Relaxed surfaces of Cs2Ti2GaAlO8 (P21)

Miller indices refer to the conventional cell with roughly a = 9.2 Å, b = 5.7 Å, c = 9.9 Å, beta = 90.2°. A slab's termination, or an adsorbate's site, needn't be the most stable one. Unless it was free, the lattice is the bulk crystal's, which may come from another functional.

A (100) slab (4 Al, 8 Cs, 4 Ga, 32 O and 8 Ti atoms), relaxed in r2SCAN:
56
Lattice="5.7365 0 0 0 9.907 0 0 0 34.6194" pbc="T T F"
Cs 1.226 2.972 8.55
O 2.777 0.122 8.754
O 4.129 2.618 9.904
Ga 4.023 0.792 10
O 0.038 0.29 10.133
Ti 1.679 9.375 10.076
O 1.516 7.606 10.331
O 2.519 4.924 10.439
O 5.487 5.214 10.417
Ti 4.086 4.17 10.879
Al 1.232 5.992 10.944
O 2.831 0.166 11.341
O 4.107 3.845 12.652
O 1.207 6.106 12.705
Cs 4.173 7.808 12.705
Cs 1.273 2.127 12.906
Al 4.116 4.026 14.401
Ti 1.242 5.77 14.462
O 5.66 0.202 14.778
O 2.813 9.514 14.827
O 5.726 4.523 14.917
O 2.906 5.192 14.935
O 3.7 2.462 15.08
O 0.818 7.289 15.348
Ti 4.075 0.736 15.495
Ga 1.207 9.061 15.562
O 4.154 0.544 17.26
Cs 1.236 2.908 17.347
Cs 4.104 6.999 17.272
O 1.286 9.363 17.36
Ga 4.075 0.846 19.057
Ti 1.206 9.171 19.124
O 3.686 2.618 19.272
O 0.832 7.445 19.54
O 0.038 4.715 19.684
O 2.858 5.384 19.702
O 5.681 0.393 19.792
O 2.792 9.705 19.842
Ti 4.111 4.137 20.157
Al 1.248 5.881 20.218
Cs 4.141 7.78 21.714
Cs 1.305 2.099 21.914
O 4.075 3.801 21.914
O 1.239 6.062 21.968
O 5.699 9.741 23.279
Al 4.1 3.915 23.676
Ti 1.218 5.737 23.74
O 2.619 4.693 24.203
O 5.387 4.983 24.18
O 4.384 2.301 24.288
Ti 4.548 0.532 24.543
O 2.907 9.617 24.487
Ga 1.155 9.115 24.619
O 1.261 7.289 24.715
O 5.646 9.785 25.865
Cs 4.094 6.935 26.07

A (100) slab (4 Al, 8 Cs, 4 Ga, 32 O and 8 Ti atoms), relaxed in r2SCAN with the first 28 atoms held:
56
Lattice="5.7365 0 0 0 9.907 0 0 0 32.9102" pbc="T T F"
Cs 1.462 2.082 12.81
O 4.168 4.112 12.811
O 1.3 5.794 12.775
Cs 4.33 7.824 12.775
Al 4.17 4.106 14.563
Ti 1.301 5.74 14.562
O 0.085 0.33 14.871
O 2.968 9.545 14.882
O 3.76 2.488 15.093
O 0.019 4.585 15.152
O 2.932 5.207 15.169
O 0.865 7.379 15.188
Ti 4.205 0.799 15.56
Ga 1.338 9.098 15.577
O 4.257 0.668 17.334
Cs 4.277 7.012 17.341
Cs 1.409 2.894 17.388
O 1.389 9.237 17.395
Ga 4.206 0.808 19.152
Ti 1.337 9.107 19.169
O 3.734 2.526 19.541
O 0.064 4.699 19.56
O 2.887 5.32 19.577
O 0.892 7.417 19.636
O 0.1 0.361 19.847
O 2.953 9.575 19.858
Ti 4.169 4.165 20.167
Al 1.302 5.799 20.165
O 4.245 0.494 8.328
Cs 1.158 2.339 8.32
Cs 4.124 7.552 8.323
O 1.498 9.387 8.462
Ga 4.115 0.795 10.112
Ti 1.287 9.147 10.181
O 3.649 2.563 10.401
O 0.105 4.617 10.435
O 2.929 5.412 10.461
O 0.809 7.395 10.492
O 0.015 0.394 10.867
Ti 4.163 4.181 11.011
Al 1.295 5.796 11.001
O 2.87 9.635 10.975
Cs 1.396 2.28 21.83
Cs 4.26 7.667 21.773
O 1.306 5.833 21.923
O 4.172 4.064 21.957
Al 4.213 4.18 23.703
Ti 1.331 5.753 23.712
O 3.062 9.57 24.077
O 0.218 0.53 24.217
O 0.107 4.539 24.198
O 2.998 5.321 24.202
O 3.769 2.55 24.286
O 0.802 7.453 24.298
Ga 1.374 9.089 24.352
Ti 4.239 0.919 24.645
